Relaxed structures from a DFT study of Mo(NH2)F5 adsorbed on Mo/N-terminated β-Mo2N(001)

They can include metastable forms and reference structures, such as a clean host or a free molecule. Learned potentials proposed many of the starting structures, and made any amorphous part.

A slab (F5H2Mo73N37, net moment 1.4 μB), relaxed in rev-vdW-DF2 with the first 72 atoms held:
117
Lattice="12.0037 0 0 -3.0009 9.0027 0 0 0 27.5" pbc="T T F"
Mo 1.511 1.5 6
Mo 7.512 1.5 6
Mo -1.49 4.501 6
Mo 4.511 4.501 6
Mo 1.51 7.502 6
Mo 7.512 7.502 6
N 0.01 0 6.094
N 6.012 0 6.094
N 3.011 3.001 6.094
N 9.013 3.001 6.094
N 0.01 6.002 6.094
N 6.012 6.002 6.094
Mo 4.511 1.5 6.189
Mo 10.513 1.5 6.189
Mo 1.511 4.501 6.189
Mo 7.512 4.501 6.189
Mo -1.49 7.502 6.189
Mo 4.511 7.502 6.189
Mo 3.011 0 7.997
Mo 9.013 0 7.997
Mo 0.01 3.001 7.997
Mo 6.012 3.001 7.997
Mo 3.011 6.002 7.997
Mo 9.013 6.002 7.997
N 1.511 1.5 8.091
N 7.512 1.5 8.091
N -1.49 4.501 8.091
N 4.511 4.501 8.091
N 1.51 7.502 8.091
N 7.512 7.502 8.091
Mo 0.01 0 8.185
Mo 6.012 0 8.185
Mo 3.011 3.001 8.185
Mo 9.013 3.001 8.185
Mo 0.01 6.002 8.185
Mo 6.012 6.002 8.185
Mo 4.511 1.5 9.993
Mo 10.513 1.5 9.993
Mo 1.511 4.501 9.993
Mo 7.512 4.501 9.993
Mo -1.49 7.502 9.993
Mo 4.511 7.502 9.993
N 3.011 0 10.088
N 9.013 0 10.088
N 0.01 3.001 10.088
N 6.012 3.001 10.088
N 3.011 6.002 10.088
N 9.013 6.002 10.088
Mo 1.511 1.5 10.182
Mo 7.512 1.5 10.182
Mo -1.49 4.501 10.182
Mo 4.511 4.501 10.182
Mo 1.51 7.502 10.182
Mo 7.512 7.502 10.182
Mo 0.01 0 11.99
Mo 6.012 0 11.99
Mo 3.011 3.001 11.99
Mo 9.013 3.001 11.99
Mo 0.01 6.002 11.99
Mo 6.012 6.002 11.99
N 4.511 1.5 12.084
N 10.513 1.5 12.084
N 1.511 4.501 12.084
N 7.512 4.501 12.084
N -1.49 7.502 12.084
N 4.511 7.502 12.084
Mo 3.011 0 12.178
Mo 9.013 0 12.178
Mo 0.01 3.001 12.178
Mo 6.012 3.001 12.178
Mo 3.011 6.002 12.178
Mo 9.013 6.002 12.178
N 9.019 2.993 14.033
N 6.014 5.998 14.036
N 6.002 0.003 14.05
Mo 7.522 1.51 14.125
N 3.009 3.004 14.059
Mo 10.504 4.487 14.133
N 0.011 6.003 14.054
Mo 7.493 7.486 14.142
N -2.988 8.998 14.057
Mo 1.509 1.496 14.16
Mo 4.532 4.527 14.157
Mo 1.505 7.508 14.157
Mo 4.495 1.497 14.26
Mo 10.495 1.499 14.274
Mo 1.514 4.505 14.259
Mo 7.516 4.499 14.258
Mo -1.482 7.511 14.263
Mo 4.515 7.509 14.268
Mo 0.016 0.044 16.048
Mo 3.006 0.003 15.963
Mo 0.021 3.008 15.965
Mo 6.019 3.007 15.983
Mo 0.042 6.013 16.045
Mo 2.997 5.998 15.966
Mo 9.005 5.991 15.982
Mo 3.002 8.971 16.038
Mo 6.003 8.996 15.959
Mo 2.973 2.997 16.05
Mo 8.997 3.021 16.114
N 7.513 1.468 16.236
N -1.447 4.494 16.246
Mo 6.042 5.971 16.171
N 4.461 4.507 16.277
N 1.502 7.513 16.348
N 7.519 7.542 16.257
N 1.515 1.498 16.353
F 6.129 3.064 18.009
F 8.901 5.875 18.007
F 8.761 3.232 18.197
N 5.913 6.174 18.318
Mo 7.295 4.678 18.719
H 6.225 7.076 18.699
H 5.01 5.955 18.754
F 6.126 4.123 20.098
F 7.977 5.706 20.15

A slab (F5H2Mo73N37), relaxed in rev-vdW-DF2 with the first 72 atoms held:
117
Lattice="12.0037 0 0 -3.0009 9.0027 0 0 0 27.5" pbc="T T F"
Mo 1.511 1.5 6
Mo 7.512 1.5 6
Mo -1.49 4.501 6
Mo 4.511 4.501 6
Mo 1.51 7.502 6
Mo 7.512 7.502 6
N 0.01 0 6.094
N 6.012 0 6.094
N 3.011 3.001 6.094
N 9.013 3.001 6.094
N 0.01 6.002 6.094
N 6.012 6.002 6.094
Mo 4.511 1.5 6.189
Mo 10.513 1.5 6.189
Mo 1.511 4.501 6.189
Mo 7.512 4.501 6.189
Mo -1.49 7.502 6.189
Mo 4.511 7.502 6.189
Mo 3.011 0 7.997
Mo 9.013 0 7.997
Mo 0.01 3.001 7.997
Mo 6.012 3.001 7.997
Mo 3.011 6.002 7.997
Mo 9.013 6.002 7.997
N 1.511 1.5 8.091
N 7.512 1.5 8.091
N -1.49 4.501 8.091
N 4.511 4.501 8.091
N 1.51 7.502 8.091
N 7.512 7.502 8.091
Mo 0.01 0 8.185
Mo 6.012 0 8.185
Mo 3.011 3.001 8.185
Mo 9.013 3.001 8.185
Mo 0.01 6.002 8.185
Mo 6.012 6.002 8.185
Mo 4.511 1.5 9.993
Mo 10.513 1.5 9.993
Mo 1.511 4.501 9.993
Mo 7.512 4.501 9.993
Mo -1.49 7.502 9.993
Mo 4.511 7.502 9.993
N 3.011 0 10.088
N 9.013 0 10.088
N 0.01 3.001 10.088
N 6.012 3.001 10.088
N 3.011 6.002 10.088
N 9.013 6.002 10.088
Mo 1.511 1.5 10.182
Mo 7.512 1.5 10.182
Mo -1.49 4.501 10.182
Mo 4.511 4.501 10.182
Mo 1.51 7.502 10.182
Mo 7.512 7.502 10.182
Mo 0.01 0 11.99
Mo 6.012 0 11.99
Mo 3.011 3.001 11.99
Mo 9.013 3.001 11.99
Mo 0.01 6.002 11.99
Mo 6.012 6.002 11.99
N 4.511 1.5 12.084
N 10.513 1.5 12.084
N 1.511 4.501 12.084
N 7.512 4.501 12.084
N -1.49 7.502 12.084
N 4.511 7.502 12.084
Mo 3.011 0 12.178
Mo 9.013 0 12.178
Mo 0.01 3.001 12.178
Mo 6.012 3.001 12.178
Mo 3.011 6.002 12.178
Mo 9.013 6.002 12.178
N 3.011 3.009 14.041
N 0.024 0.015 14.052
N 9.014 3 14.06
Mo 4.522 4.51 14.05
N 0.011 5.996 14.053
N 6.006 6.005 14.071
Mo 1.494 7.517 14.133
Mo 7.516 7.519 14.064
N 3.006 9.001 14.053
Mo 1.521 1.522 14.171
Mo 7.53 1.475 14.156
Mo -1.488 4.5 14.164
Mo 4.492 1.496 14.276
Mo 10.498 1.486 14.264
Mo 1.508 4.479 14.27
Mo 7.498 4.501 14.271
Mo -1.484 7.503 14.256
Mo 4.559 7.524 14.268
Mo 6.029 2.979 15.945
Mo 9.036 6.01 15.932
Mo -0.024 3 15.965
Mo 9.014 2.992 16.047
Mo -0.008 5.991 16.041
Mo 2.948 5.993 16.029
Mo -2.977 8.996 16.045
Mo -0.012 8.975 15.968
Mo 3.021 8.994 16.037
Mo 6.021 8.999 15.965
Mo 2.938 2.907 16.094
N 4.438 4.429 16.14
Mo 6.073 6.008 16.165
N 7.533 7.514 16.208
N 7.535 1.472 16.321
N 10.498 4.501 16.347
N 1.469 7.542 16.288
N 1.446 1.465 16.354
F 5.847 3.246 18.016
F 3.331 3.245 18.122
N 2.701 5.632 18.135
F 6.662 5.679 18.131
Mo 4.695 4.989 18.189
H 2.047 4.898 18.42
H 2.578 6.47 18.711
F 4.668 6.858 18.754
F 4.892 4.643 20.045

A slab (F5H2Mo73N37, net moment 1.5 μB), relaxed in rev-vdW-DF2 with the first 72 atoms held:
117
Lattice="12.0037 0 0 -3.0009 9.0027 0 0 0 27.5" pbc="T T F"
Mo 1.511 1.5 6
Mo 7.512 1.5 6
Mo -1.49 4.501 6
Mo 4.511 4.501 6
Mo 1.51 7.502 6
Mo 7.512 7.502 6
N 0.01 0 6.094
N 6.012 0 6.094
N 3.011 3.001 6.094
N 9.013 3.001 6.094
N 0.01 6.002 6.094
N 6.012 6.002 6.094
Mo 4.511 1.5 6.189
Mo 10.513 1.5 6.189
Mo 1.511 4.501 6.189
Mo 7.512 4.501 6.189
Mo -1.49 7.502 6.189
Mo 4.511 7.502 6.189
Mo 3.011 0 7.997
Mo 9.013 0 7.997
Mo 0.01 3.001 7.997
Mo 6.012 3.001 7.997
Mo 3.011 6.002 7.997
Mo 9.013 6.002 7.997
N 1.511 1.5 8.091
N 7.512 1.5 8.091
N -1.49 4.501 8.091
N 4.511 4.501 8.091
N 1.51 7.502 8.091
N 7.512 7.502 8.091
Mo 0.01 0 8.185
Mo 6.012 0 8.185
Mo 3.011 3.001 8.185
Mo 9.013 3.001 8.185
Mo 0.01 6.002 8.185
Mo 6.012 6.002 8.185
Mo 4.511 1.5 9.993
Mo 10.513 1.5 9.993
Mo 1.511 4.501 9.993
Mo 7.512 4.501 9.993
Mo -1.49 7.502 9.993
Mo 4.511 7.502 9.993
N 3.011 0 10.088
N 9.013 0 10.088
N 0.01 3.001 10.088
N 6.012 3.001 10.088
N 3.011 6.002 10.088
N 9.013 6.002 10.088
Mo 1.511 1.5 10.182
Mo 7.512 1.5 10.182
Mo -1.49 4.501 10.182
Mo 4.511 4.501 10.182
Mo 1.51 7.502 10.182
Mo 7.512 7.502 10.182
Mo 0.01 0 11.99
Mo 6.012 0 11.99
Mo 3.011 3.001 11.99
Mo 9.013 3.001 11.99
Mo 0.01 6.002 11.99
Mo 6.012 6.002 11.99
N 4.511 1.5 12.084
N 10.513 1.5 12.084
N 1.511 4.501 12.084
N 7.512 4.501 12.084
N -1.49 7.502 12.084
N 4.511 7.502 12.084
Mo 3.011 0 12.178
Mo 9.013 0 12.178
Mo 0.01 3.001 12.178
Mo 6.012 3.001 12.178
Mo 3.011 6.002 12.178
Mo 9.013 6.002 12.178
N 0.012 -0.001 14.025
N 9.011 2.998 14.024
N 6.012 0.002 14.062
Mo 1.494 1.492 14.141
N 3.013 3.003 14.058
Mo -1.495 4.488 14.12
N 0.014 6.001 14.055
N 6.009 6.006 14.054
Mo 7.513 7.519 14.134
Mo 7.528 1.512 14.157
Mo 4.513 4.502 14.159
Mo 1.506 7.502 14.161
Mo 4.516 1.503 14.263
Mo 10.526 1.512 14.258
Mo 1.513 4.501 14.267
Mo 7.522 4.5 14.27
Mo -1.507 7.505 14.274
Mo 4.498 7.493 14.261
Mo 3.019 0.01 15.968
Mo 0.001 2.998 16.016
Mo 3.042 3.008 16.05
Mo 6.006 2.991 15.978
Mo 0.019 6.043 16.044
Mo 3.013 6.006 15.963
Mo 5.99 5.955 16.042
Mo 9.01 5.999 15.959
Mo 9.024 0.005 16.056
Mo 11.989 0.023 16.108
Mo 9.04 2.977 16.106
Mo 2.978 8.982 16.053
N -1.487 4.537 16.228
N 7.51 7.457 16.243
N 1.545 1.493 16.258
N 7.468 1.505 16.281
N 4.498 4.501 16.352
N 1.512 7.496 16.354
F -0.128 2.925 18.09
F 11.84 0.092 18.165
F 9.102 3.035 18.171
N 6.125 8.957 18.211
H 6.529 8.064 18.516
H 8.245 0.086 18.723
Mo 10.408 1.534 18.721
F 9.141 1.609 20.145
F -0.424 1.477 20.194

A slab (F5H2Mo73N37), relaxed in rev-vdW-DF2 with the first 72 atoms held:
117
Lattice="12.0037 0 0 -3.0009 9.0027 0 0 0 27.5" pbc="T T F"
Mo 1.511 1.5 6
Mo 7.512 1.5 6
Mo -1.49 4.501 6
Mo 4.511 4.501 6
Mo 1.51 7.502 6
Mo 7.512 7.502 6
N 0.01 0 6.094
N 6.012 0 6.094
N 3.011 3.001 6.094
N 9.013 3.001 6.094
N 0.01 6.002 6.094
N 6.012 6.002 6.094
Mo 4.511 1.5 6.189
Mo 10.513 1.5 6.189
Mo 1.511 4.501 6.189
Mo 7.512 4.501 6.189
Mo -1.49 7.502 6.189
Mo 4.511 7.502 6.189
Mo 3.011 0 7.997
Mo 9.013 0 7.997
Mo 0.01 3.001 7.997
Mo 6.012 3.001 7.997
Mo 3.011 6.002 7.997
Mo 9.013 6.002 7.997
N 1.511 1.5 8.091
N 7.512 1.5 8.091
N -1.49 4.501 8.091
N 4.511 4.501 8.091
N 1.51 7.502 8.091
N 7.512 7.502 8.091
Mo 0.01 0 8.185
Mo 6.012 0 8.185
Mo 3.011 3.001 8.185
Mo 9.013 3.001 8.185
Mo 0.01 6.002 8.185
Mo 6.012 6.002 8.185
Mo 4.511 1.5 9.993
Mo 10.513 1.5 9.993
Mo 1.511 4.501 9.993
Mo 7.512 4.501 9.993
Mo -1.49 7.502 9.993
Mo 4.511 7.502 9.993
N 3.011 0 10.088
N 9.013 0 10.088
N 0.01 3.001 10.088
N 6.012 3.001 10.088
N 3.011 6.002 10.088
N 9.013 6.002 10.088
Mo 1.511 1.5 10.182
Mo 7.512 1.5 10.182
Mo -1.49 4.501 10.182
Mo 4.511 4.501 10.182
Mo 1.51 7.502 10.182
Mo 7.512 7.502 10.182
Mo 0.01 0 11.99
Mo 6.012 0 11.99
Mo 3.011 3.001 11.99
Mo 9.013 3.001 11.99
Mo 0.01 6.002 11.99
Mo 6.012 6.002 11.99
N 4.511 1.5 12.084
N 10.513 1.5 12.084
N 1.511 4.501 12.084
N 7.512 4.501 12.084
N -1.49 7.502 12.084
N 4.511 7.502 12.084
Mo 3.011 0 12.178
Mo 9.013 0 12.178
Mo 0.01 3.001 12.178
Mo 6.012 3.001 12.178
Mo 3.011 6.002 12.178
Mo 9.013 6.002 12.178
N 6.013 0.006 14.046
N 6.008 6.007 14.042
N 0.013 0.002 14.06
Mo 7.529 1.514 14.069
N 3.012 3.002 14.064
N 9.018 2.998 14.069
Mo -1.476 4.501 14.054
Mo 4.497 4.513 14.149
N 0.025 6.015 14.051
Mo 7.531 7.484 14.139
Mo 1.509 1.502 14.17
Mo 1.526 7.515 14.174
Mo 4.51 1.484 14.272
Mo 10.523 1.546 14.269
Mo 1.503 4.498 14.26
Mo 7.51 4.491 14.269
Mo -1.503 7.503 14.263
Mo 4.482 7.503 14.273
Mo 5.999 3.02 15.947
Mo 9.03 6.009 15.941
Mo 11.994 0.018 16.046
Mo 0.02 3.006 15.956
Mo -0.001 6.018 16.045
Mo 3.001 5.975 15.967
Mo 6 6 16.023
Mo 6.025 8.948 15.964
Mo -0.019 9 15.964
Mo 2.98 2.988 16.052
Mo 2.901 8.936 16.107
N 7.454 1.402 16.175
Mo 8.985 3.083 16.215
N -1.456 4.497 16.187
N 4.483 4.51 16.312
N 7.546 7.456 16.297
N 1.501 1.489 16.352
N 1.448 7.457 16.356
F 6.24 2.868 18.026
F 5.609 8.706 17.98
F 6.197 0.297 18.111
Mo 7.964 1.671 18.23
N 8.713 3.619 18.255
H 7.985 4.294 18.51
H 9.507 3.703 18.897
F 9.738 1.517 18.978
F 7.435 1.863 20.048
